Relaxed crystal structures

Cs2Br5Cl (P21/m), relaxed in r2SCAN+rVV10:
{"group": "P2_1/m", "cell": {"a": 9.956, "b": 6.341, "c": 9.281, "beta": 89.69}, "sites": [["Cs", "2e", 0.8317, 0.25, 0.4612], ["Cs", "2e", 0.3175, 0.25, 0.0564], ["Cl", "2e", 0.1761, 0.25, 0.3865], ["Br", "2e", 0.3753, 0.25, 0.5588], ["Br", "2e", 0.5603, 0.25, 0.7343], ["Br", "2e", 0.6723, 0.25, 0.1243], ["Br", "2e", 0.8783, 0.25, 0.943], ["Br", "2e", 0.069, 0.25, 0.7666]]}

CsBr4Cl (Cmcm), relaxed in r2SCAN+rVV10:
{"group": "Cmcm", "cell": {"a": 14.371, "b": 8.68, "c": 6.926}, "sites": [["Cs", "4c", 0, 0.2652, 0.25], ["Cl", "4c", 0, 0.6572, 0.25], ["Br", "8g", 0.1291, 0.8901, 0.25], ["Br", "8g", 0.2396, 0.0956, 0.25]]}

CsBr4Cl (Pnma), relaxed in r2SCAN+rVV10:
{"group": "Pnma", "cell": {"a": 8.517, "b": 6.928, "c": 14.479}, "sites": [["Cs", "4c", 0.234, 0.25, 0.037], ["Br", "4c", 0.0678, 0.25, 0.6315], ["Br", "4c", 0.1506, 0.25, 0.379], ["Br", "4c", 0.3378, 0.25, 0.7761], ["Br", "4c", 0.4676, 0.25, 0.2485], ["Cl", "4c", 0.3443, 0.25, 0.5224]]}

CsBr4Cl (P21/m), relaxed in r2SCAN+rVV10:
{"group": "P2_1/m", "cell": {"a": 8.457, "b": 6.723, "c": 8.776, "beta": 120.47}, "sites": [["Cs", "2e", 0.1414, 0.25, 0.7955], ["Cl", "2e", 0.5231, 0.25, 0.751], ["Br", "2e", 0.8644, 0.25, 0.0126], ["Br", "2e", 0.1821, 0.25, 0.2491], ["Br", "2e", 0.6257, 0.25, 0.5201], ["Br", "2e", 0.7329, 0.25, 0.3101]]}

CsBr4Cl (P21/m), relaxed in r2SCAN+rVV10:
{"group": "P2_1/m", "cell": {"a": 9.775, "b": 6.789, "c": 7.602, "beta": 124.58}, "sites": [["Cs", "2e", 0.2628, 0.25, 0.9696], ["Cl", "2e", 0.4913, 0.25, 0.7571], ["Br", "2e", 0.9257, 0.25, 0.0743], ["Br", "2e", 0.202, 0.25, 0.4161], ["Br", "2e", 0.6313, 0.25, 0.5277], ["Br", "2e", 0.7579, 0.25, 0.337]]}
